Relaxed crystal structures

Ca3Ga2O6 (P21/c), relaxed in HSE06:
{"group": "P2_1/c", "cell": {"a": 9.776, "b": 5.906, "c": 5.383, "beta": 106.82}, "sites": [["Ca", "2a", 0, 0, 0], ["Ca", "4e", 0.3677, 0.5723, 0.6588], ["Ga", "4e", 0.2194, 0.4444, 0.1054], ["O", "4e", 0.1301, 0.6543, 0.2436], ["O", "4e", 0.4061, 0.553, 0.2162], ["O", "4e", 0.206, 0.334, 0.7753]]}

Ga2Si2O7 (P21/c), relaxed in r2SCANh:
{"group": "P2_1/c", "cell": {"a": 4.73, "b": 9.393, "c": 5.51, "beta": 102.33}, "sites": [["Ga", "4e", 0.3488, 0.1825, 0.6464], ["Si", "4e", 0.1518, 0.6015, 0.332], ["O", "2a", 0, 0, 0], ["O", "4e", 0.1033, 0.209, 0.3102], ["O", "4e", 0.299, 0.5082, 0.1512], ["O", "4e", 0.4043, 0.7019, 0.5018]]}

BiGaO4 (P2/c), relaxed in HSE06:
{"group": "P2/c", "cell": {"a": 4.68, "b": 5.666, "c": 5.14, "beta": 88.88}, "sites": [["Bi", "2e", 0, 0.1829, 0.25], ["Ga", "2f", 0.5, 0.6558, 0.25], ["O", "4g", 0.2376, 0.8881, 0.4115], ["O", "4g", 0.2779, 0.401, 0.4333]]}

NaGa5O8 (Cm), relaxed in HSE06:
{"group": "Cm", "cell": {"a": 12.341, "b": 3.015, "c": 9.34, "beta": 121.77}, "sites": [["Na", "2a", 0.783, 0, 0.013], ["Ga", "2a", 0.0197, 0, 0.0129], ["Ga", "2a", 0.2611, 0, 0.6597], ["Ga", "2a", 0.7711, 0, 0.3669], ["Ga", "2a", 0.4971, 0, 0.3175], ["Ga", "2a", 0.5348, 0, 0.7077], ["O", "2a", 0.1182, 0, 0.7007], ["O", "2a", 0.9147, 0, 0.327], ["O", "2a", 0.1877, 0, 0.2252], ["O", "2a", 0.8443, 0, 0.8018], ["O", "2a", 0.3644, 0, 0.5464], ["O", "2a", 0.6675, 0, 0.4796], ["O", "2a", 0.4579, 0, 0.0988], ["O", "2a", 0.5712, 0, 0.9248]]}
